Relaxed structures: Pm-3m NbRh3(110) on Fm-3m CaS(100)

3 cells of NbRh3(110) on 4 of CaS(100), with [1-10] along [001]; the film is strained by +4.1% and −1.8% in the plane and −0.1% along its normal. The learned potential PET-MAD placed the film on the substrate, for up to three pairs of terminations. DFT then relaxed up to 6 Å on each side of the interface, with the rest of the substrate held and the rest of the film rigid, and the same atoms of each slab alone.

The interface (28 Ca, 15 Nb, 45 Rh and 28 S atoms), relaxed in r2SCAN+rVV10:
116
Lattice="4.0193 4.0193 0 -8.0386 8.0386 0 0 0 44.8" pbc="T T F"
S -2.006 2.008 6.741
S -6.026 6.027 6.741
S -2.006 6.027 6.741
S -6.026 10.046 6.741
Ca -4.016 4.017 6.823
Ca 0.003 4.017 6.823
Ca -8.035 8.036 6.823
Ca -4.016 8.036 6.823
S 0 -0.001 9.616
Ca -2.007 2.009 9.581
S -4.019 4.019 9.616
S 0 4.019 9.616
Ca -6.027 6.028 9.581
Ca -2.007 6.028 9.581
S -4.019 8.038 9.616
Ca -6.027 10.047 9.581
Ca 0 0 12.439
S -2.01 2.01 12.439
S 2.01 2.01 12.439
Ca -4.019 4.019 12.439
Ca 0 4.019 12.439
S -6.029 6.029 12.439
S -2.01 6.029 12.439
Ca -4.019 8.039 12.439
S 0 0 15.281
Ca -2.01 2.01 15.281
Ca 2.01 2.01 15.281
S -4.019 4.019 15.281
S 0 4.019 15.281
Ca -6.029 6.029 15.281
Ca -2.01 6.029 15.281
S -4.019 8.039 15.281
Ca 0 0 18.123
S -2.01 2.01 18.123
S 2.01 2.01 18.123
Ca -4.019 4.019 18.123
Ca 0 4.019 18.123
S -6.029 6.029 18.123
S -2.01 6.029 18.123
Ca -4.019 8.039 18.123
S -0.028 3.987 20.902
Ca 1.981 5.995 20.927
S -0.036 8.041 20.943
Ca -2.015 10.039 20.931
S -4.011 12.018 20.944
Ca -2.04 6.026 20.978
S -4.024 8.029 21.034
Ca -6.027 10.014 20.98
Ca -0.118 3.895 23.661
Ca 0.019 7.862 23.746
Ca 3.854 4.031 23.75
S 1.913 5.923 23.765
S -2.076 6.001 23.779
S -6.045 9.974 23.78
Ca -4.048 7.998 24.019
S -6.013 6.029 24.538
Rh -1.427 2.569 26.002
Rh -4.089 5.39 26.029
Rh -1.899 7.156 25.983
Rh -6.645 7.944 26.03
Rh -4.88 10.138 25.982
Rh 0.74 4.731 26.092
Nb -2.434 9.6 27.243
Nb 3.04 4.339 27.311
Nb 0.342 7.033 27.309
Rh -4.313 7.722 27.347
Rh 0.936 2.257 27.357
Rh -1.738 4.932 27.357
Rh -1.374 2.622 28.697
Rh 0.622 4.618 28.704
Rh -4.069 5.338 28.687
Rh -2.012 7.32 28.672
Rh -6.695 7.964 28.687
Rh -4.713 10.021 28.672
Nb 0.966 2.279 29.994
Rh 2.988 4.298 30.031
Nb -1.716 4.962 29.994
Rh 0.303 6.983 30.031
Nb -4.353 7.68 30.01
Rh -2.375 9.658 30.009
Rh -1.37 2.625 31.379
Rh 0.639 4.634 31.379
Rh -4.05 5.304 31.379
Rh -2.04 7.314 31.379
Rh -6.729 7.984 31.379
Rh -4.72 9.993 31.379
Rh 0.974 2.29 32.742
Nb 2.984 4.299 32.742
Rh -1.705 4.969 32.742
Nb 0.304 6.979 32.742
Rh -4.385 7.649 32.742
Nb -2.375 9.658 32.742
Rh -1.366 2.627 34.103
Rh 0.635 4.628 34.103
Rh -4.046 5.306 34.103
Rh -2.045 7.308 34.103
Rh -6.726 7.986 34.103
Rh -4.724 9.988 34.103
Nb 0.972 2.289 35.471
Rh 2.981 4.297 35.459
Nb -1.707 4.969 35.471
Rh 0.302 6.976 35.459
Nb -4.387 7.648 35.471
Rh -2.378 9.656 35.459
Rh -1.395 2.597 36.892
Rh 0.661 4.654 36.892
Rh -4.074 5.277 36.892
Rh -2.019 7.333 36.892
Rh -6.754 7.956 36.892
Rh -4.698 10.013 36.892
Nb 2.984 4.297 37.961
Nb 0.304 6.977 37.961
Nb -2.376 9.656 37.961
Rh 0.972 2.285 38.052
Rh -1.707 4.965 38.052
Rh -4.387 7.644 38.052

The strained slab of Pm-3m NbRh3(110) alone (15 Nb and 45 Rh atoms), relaxed in r2SCAN+rVV10:
60
Lattice="4.0193 4.0193 0 -8.0386 8.0386 0 0 0 25.6" pbc="T T F"
Rh -1.432 2.554 6.811
Rh 0.655 4.641 6.811
Rh -4.112 5.234 6.811
Rh -2.024 7.32 6.811
Rh -6.791 7.913 6.811
Rh -4.704 10.001 6.811
Nb 2.961 4.269 7.992
Nb 0.282 6.948 7.992
Nb -2.4 9.625 7.992
Rh 0.951 2.258 8.102
Rh -1.728 4.938 8.102
Rh -4.407 7.618 8.102
Rh -1.392 2.594 9.43
Rh 0.615 4.602 9.43
Rh -4.072 5.274 9.43
Rh -2.063 7.281 9.43
Rh -6.751 7.953 9.43
Rh -4.744 9.961 9.43
Nb 0.951 2.258 10.75
Nb -1.729 4.938 10.75
Nb -4.407 7.618 10.75
Rh 2.962 4.269 10.769
Rh 0.282 6.948 10.769
Rh -2.398 9.627 10.769
Rh -1.393 2.594 12.118
Rh 0.617 4.604 12.118
Rh -4.072 5.273 12.118
Rh -2.063 7.283 12.118
Rh -6.752 7.953 12.118
Rh -4.742 9.963 12.118
Rh 0.952 2.259 13.481
Nb 2.962 4.269 13.481
Rh -1.728 4.938 13.481
Nb 0.282 6.948 13.481
Rh -4.407 7.618 13.481
Nb -2.398 9.628 13.481
Rh -1.389 2.596 14.842
Rh 0.613 4.598 14.842
Rh -4.068 5.276 14.842
Rh -2.067 7.277 14.842
Rh -6.748 7.955 14.842
Rh -4.747 9.957 14.842
Nb 0.95 2.259 16.21
Rh 2.959 4.266 16.198
Nb -1.73 4.938 16.21
Rh 0.279 6.946 16.198
Nb -4.409 7.618 16.21
Rh -2.4 9.625 16.198
Rh -1.417 2.566 17.63
Rh 0.639 4.623 17.631
Rh -4.096 5.246 17.63
Rh -2.041 7.302 17.631
Rh -6.776 7.925 17.63
Rh -4.72 9.982 17.631
Nb 2.961 4.267 18.7
Nb 0.282 6.946 18.7
Nb -2.398 9.626 18.7
Rh 0.95 2.254 18.791
Rh -1.73 4.934 18.791
Rh -4.409 7.613 18.791

The interface (28 Ca, 15 Nb, 45 Rh and 28 S atoms), relaxed in r2SCAN+rVV10:
116
Lattice="4.0193 4.0193 0 -8.0386 8.0386 0 0 0 46.08" pbc="T T F"
S -2.006 2.008 6.878
S -6.026 6.027 6.878
S -2.006 6.027 6.878
S -6.026 10.046 6.878
Ca -4.016 4.017 6.959
Ca 0.003 4.017 6.959
Ca -8.035 8.036 6.959
Ca -4.016 8.036 6.959
Ca -2.007 2.009 9.718
Ca -6.027 6.028 9.718
Ca -2.007 6.028 9.718
Ca -6.027 10.047 9.718
S 0 -0.001 9.752
S -4.019 4.019 9.752
S 0 4.019 9.752
S -4.019 8.038 9.752
Ca 0 0 12.575
S -2.01 2.01 12.575
S 2.01 2.01 12.575
Ca -4.019 4.019 12.575
Ca 0 4.019 12.575
S -6.029 6.029 12.575
S -2.01 6.029 12.575
Ca -4.019 8.039 12.575
S 0 0 15.417
Ca -2.01 2.01 15.417
Ca 2.01 2.01 15.417
S -4.019 4.019 15.417
S 0 4.019 15.417
Ca -6.029 6.029 15.417
Ca -2.01 6.029 15.417
S -4.019 8.039 15.417
Ca 0 0 18.259
S -2.01 2.01 18.259
S 2.01 2.01 18.259
Ca -4.019 4.019 18.259
Ca 0 4.019 18.259
S -6.029 6.029 18.259
S -2.01 6.029 18.259
Ca -4.019 8.039 18.259
Ca -2.007 6.031 21.049
Ca -2.027 2.032 21.058
Ca 1.999 1.998 21.077
S -4.014 4.024 21.098
S 0.034 3.991 21.127
S 4.01 4.009 21.113
Ca -6.006 6.01 21.057
S -4.047 8.071 21.127
S -1.986 6.051 23.727
S 2 6.029 23.775
S -2.008 10.036 23.774
Ca -4.055 12.02 23.915
Ca 0.019 4.034 24.081
Ca -4.003 8.055 24.083
Ca -3.991 4.046 24.168
S -6.067 10.008 24.547
Rh -1.312 1.789 25.957
Rh -1.996 6.039 25.988
Rh -6.247 6.721 25.956
Nb -6.895 9.179 27.108
Rh -4.87 11.204 27.163
Nb -1.466 3.889 27.31
Rh 0.438 5.78 27.278
Nb -4.146 6.566 27.31
Rh -2.254 8.473 27.279
Rh -1.182 1.432 28.548
Rh 0.822 3.44 28.499
Rh -3.853 4.181 28.462
Rh -6.603 6.854 28.547
Rh -4.595 8.857 28.498
Rh -1.838 6.197 28.632
Rh -1.544 3.79 29.912
Nb 0.473 5.797 29.894
Rh -4.244 6.491 29.912
Nb -2.237 8.508 29.894
Rh -6.889 9.184 29.865
Nb -4.867 11.205 29.861
Rh -3.884 4.15 31.248
Rh -1.191 1.458 31.273
Rh 0.8 3.468 31.257
Rh -1.89 6.145 31.295
Rh -6.576 6.844 31.273
Rh -4.566 8.834 31.256
Nb -1.548 3.807 32.623
Rh 0.462 5.817 32.623
Nb -4.227 6.487 32.623
Rh -2.218 8.497 32.623
Nb -6.907 9.166 32.623
Rh -4.897 11.176 32.623
Rh -1.212 1.462 33.967
Rh 0.791 3.466 33.967
Rh -3.892 4.142 33.967
Rh -1.888 6.145 33.967
Rh -6.571 6.822 33.967
Rh -4.568 8.825 33.967
Rh -1.545 3.81 35.324
Rh -4.225 6.49 35.324
Rh -6.904 9.169 35.324
Nb 0.455 5.812 35.356
Nb -2.224 8.492 35.356
Nb -4.904 11.172 35.356
Rh -1.215 1.458 36.669
Rh 0.815 3.489 36.695
Rh -3.895 4.137 36.669
Rh -1.865 6.168 36.695
Rh -6.574 6.817 36.669
Rh -4.544 8.848 36.695
Nb 1.165 1.163 37.993
Nb -1.515 3.843 37.993
Rh 0.482 5.833 37.982
Nb -4.194 6.522 37.993
Rh -2.197 8.513 37.982
Rh -4.877 11.192 37.982
Rh -0.95 1.728 39.228
Rh -3.63 4.408 39.228
Rh -6.309 7.088 39.228

The strained slab of Pm-3m NbRh3(110) alone (15 Nb and 45 Rh atoms), relaxed in r2SCAN+rVV10:
60
Lattice="4.0193 4.0193 0 -8.0386 8.0386 0 0 0 26.88" pbc="T T F"
Rh -1.014 1.468 6.827
Rh -2.225 5.826 6.834
Rh -6.577 7.03 6.826
Nb 1.102 1.105 8.039
Rh 2.988 2.989 8.072
Nb -1.685 3.675 8.067
Rh 0.364 5.739 8.077
Nb -4.37 6.343 8.067
Rh -2.294 8.404 8.076
Rh 0.642 3.381 9.345
Rh -3.971 4.064 9.315
Rh -4.656 8.68 9.341
Rh 2.661 5.322 9.4
Rh -1.953 6.085 9.407
Rh -2.717 10.7 9.399
Rh 1.031 1.031 10.719
Nb 3.015 3.014 10.711
Rh -1.676 3.68 10.716
Nb 0.347 5.697 10.704
Rh -4.359 6.362 10.716
Nb -2.341 8.388 10.703
Rh -1.321 1.335 12.093
Rh 0.661 3.358 12.084
Rh -4.006 4.032 12.079
Rh -2.01 6.029 12.095
Rh -6.703 6.717 12.093
Rh -4.679 8.699 12.083
Nb 1.007 1.007 13.442
Rh 3.017 3.017 13.442
Nb -1.672 3.687 13.442
Rh 0.337 5.696 13.442
Nb -4.352 6.366 13.442
Rh -2.342 8.376 13.442
Rh -1.337 1.342 14.786
Rh 0.667 3.345 14.786
Rh -4.016 4.021 14.786
Rh -2.013 6.024 14.786
Rh -6.696 6.701 14.786
Rh -4.692 8.704 14.786
Rh 1.01 1.01 16.144
Rh -1.67 3.69 16.144
Rh -4.349 6.369 16.144
Nb 3.01 3.012 16.175
Nb 0.331 5.692 16.175
Nb -2.348 8.371 16.175
Rh 0.69 3.368 17.514
Rh 2.68 5.356 17.488
Rh -1.989 6.047 17.514
Rh 0 8.036 17.488
Rh -4.669 8.727 17.514
Rh -2.679 10.715 17.488
Nb 1.04 1.042 18.812
Nb -1.64 3.722 18.812
Rh 0.358 5.712 18.801
Nb -4.319 6.401 18.812
Rh -2.322 8.392 18.801
Rh -5.001 11.071 18.801
Rh -1.074 1.607 20.047
Rh -3.754 4.287 20.047
Rh -6.434 6.967 20.047

The interface (28 Ca, 15 Nb, 45 Rh and 28 S atoms), relaxed in r2SCAN+rVV10:
116
Lattice="4.0193 4.0193 0 -8.0386 8.0386 0 0 0 44.8" pbc="T T F"
S -2.006 2.008 6.691
S -6.026 6.027 6.691
S -2.006 6.027 6.691
S -6.026 10.046 6.691
Ca -4.016 4.017 6.772
Ca 0.003 4.017 6.772
Ca -8.035 8.036 6.772
Ca -4.016 8.036 6.772
Ca -2.007 2.009 9.531
Ca -6.027 6.028 9.531
Ca -2.007 6.028 9.531
Ca -6.027 10.047 9.531
S 0 -0.001 9.565
S -4.019 4.019 9.565
S 0 4.019 9.565
S -4.019 8.038 9.565
Ca 0 0 12.388
S -2.01 2.01 12.388
S 2.01 2.01 12.388
Ca -4.019 4.019 12.388
Ca 0 4.019 12.388
S -6.029 6.029 12.388
S -2.01 6.029 12.388
Ca -4.019 8.039 12.388
S 0 0 15.23
Ca -2.01 2.01 15.23
Ca 2.01 2.01 15.23
S -4.019 4.019 15.23
S 0 4.019 15.23
Ca -6.029 6.029 15.23
Ca -2.01 6.029 15.23
S -4.019 8.039 15.23
Ca 0 0 18.072
S -2.01 2.01 18.072
S 2.01 2.01 18.072
Ca -4.019 4.019 18.072
Ca 0 4.019 18.072
S -6.029 6.029 18.072
S -2.01 6.029 18.072
Ca -4.019 8.039 18.072
S 0.026 0.027 20.883
Ca 2.037 2.036 20.864
S -0.016 3.993 20.887
S -3.977 4.06 20.896
Ca 1.968 6.026 20.915
Ca -1.974 6.076 20.931
S -4.048 8.031 20.888
Ca -2.009 10.01 20.925
Ca 0.065 0.079 23.646
Ca -0.059 3.877 23.648
Ca -4.163 7.989 23.662
S -5.937 10.138 23.713
Ca -3.892 4.132 23.759
S 1.879 5.985 23.842
S -1.889 6.19 23.77
S -2.035 9.922 23.857
Rh -1.811 3.473 26.114
Rh -4.474 6.116 26.094
Nb -2.382 8.149 26.244
Rh -7.186 8.782 26.235
Nb -5.281 10.7 26.245
Nb 0.253 5.562 26.262
Rh 0.554 3.182 27.308
Rh -0.128 7.812 27.346
Rh -4.744 8.49 27.292
Rh 2.541 5.108 27.371
Rh -2.147 5.789 27.409
Rh -2.819 10.469 27.374
Nb -1.79 3.432 28.791
Rh 0.197 5.463 28.787
Nb -4.499 6.146 28.787
Rh -2.469 8.133 28.78
Nb -7.145 8.821 28.82
Rh -5.131 10.836 28.797
Rh 0.549 3.117 30.139
Rh 2.545 5.125 30.144
Rh -2.13 5.804 30.145
Rh -0.126 7.807 30.146
Rh -4.814 8.48 30.137
Rh -2.808 10.474 30.144
Rh -1.8 3.452 31.508
Nb 0.209 5.462 31.508
Rh -4.48 6.131 31.508
Nb -2.47 8.141 31.508
Rh -7.159 8.811 31.508
Nb -5.15 10.821 31.508
Rh 0.544 3.117 32.871
Rh 2.554 5.127 32.871
Rh -2.135 5.796 32.871
Rh -0.126 7.806 32.871
Rh -4.815 8.476 32.871
Rh -2.805 10.486 32.871
Nb -1.801 3.453 34.243
Rh 0.208 5.46 34.201
Nb -4.481 6.132 34.243
Rh -2.471 8.14 34.201
Nb -7.161 8.812 34.243
Rh -5.151 10.82 34.201
Rh 0.54 3.112 35.563
Rh 2.557 5.128 35.564
Rh -2.14 5.792 35.563
Rh -0.123 7.808 35.564
Rh -4.819 8.471 35.563
Rh -2.803 10.487 35.564
Rh -1.801 3.45 36.895
Rh -4.48 6.13 36.895
Rh -7.16 8.809 36.895
Nb 0.209 5.462 37.001
Nb -2.471 8.141 37.001
Nb -5.15 10.821 37.001
Rh 0.575 3.144 38.179
Rh 2.522 5.091 38.181
Rh -2.105 5.823 38.179
Rh -0.158 7.771 38.181
Rh -4.784 8.503 38.179
Rh -2.837 10.451 38.181

The strained slab of Pm-3m NbRh3(110) alone (15 Nb and 45 Rh atoms), relaxed in r2SCAN+rVV10:
60
Lattice="4.0193 4.0193 0 -8.0386 8.0386 0 0 0 25.6" pbc="T T F"
Rh -1.789 3.471 6.802
Rh -4.468 6.151 6.802
Rh -7.148 8.83 6.803
Nb 0.221 5.482 6.894
Nb -2.458 8.161 6.894
Nb -5.139 10.84 6.894
Rh 0.57 3.151 7.946
Rh 2.549 5.13 7.945
Rh -2.109 5.83 7.946
Rh -0.13 7.81 7.945
Rh -4.788 8.51 7.946
Rh -2.81 10.489 7.945
Nb -1.789 3.471 9.392
Rh 0.219 5.48 9.372
Nb -4.468 6.152 9.392
Rh -2.46 8.159 9.372
Nb -7.147 8.832 9.392
Rh -5.14 10.839 9.372
Rh 0.56 3.142 10.76
Rh 2.56 5.141 10.76
Rh -2.119 5.821 10.76
Rh -0.12 7.82 10.76
Rh -4.799 8.501 10.76
Rh -2.799 10.5 10.76
Rh -1.789 3.472 12.12
Nb 0.221 5.482 12.12
Rh -4.468 6.152 12.12
Nb -2.458 8.161 12.12
Rh -7.148 8.831 12.12
Nb -5.138 10.841 12.12
Rh 0.556 3.137 13.482
Rh 2.566 5.147 13.482
Rh -2.124 5.816 13.482
Rh -0.114 7.826 13.482
Rh -4.803 8.496 13.482
Rh -2.793 10.506 13.482
Rh 0.22 5.48 14.812
Rh -2.46 8.16 14.812
Rh -5.139 10.84 14.812
Nb -1.79 3.473 14.855
Nb -4.469 6.152 14.855
Nb -7.149 8.832 14.855
Rh 0.551 3.132 16.174
Rh 2.568 5.148 16.175
Rh -2.128 5.812 16.174
Rh -0.111 7.827 16.175
Rh -4.808 8.491 16.174
Rh -2.791 10.507 16.175
Rh -1.789 3.47 17.506
Rh -4.468 6.15 17.506
Rh -7.148 8.829 17.506
Nb 0.221 5.482 17.613
Nb -2.459 8.161 17.613
Nb -5.138 10.841 17.613
Rh 0.587 3.164 18.79
Rh 2.534 5.112 18.793
Rh -2.093 5.843 18.79
Rh -0.146 7.791 18.793
Rh -4.772 8.523 18.79
Rh -2.825 10.471 18.793
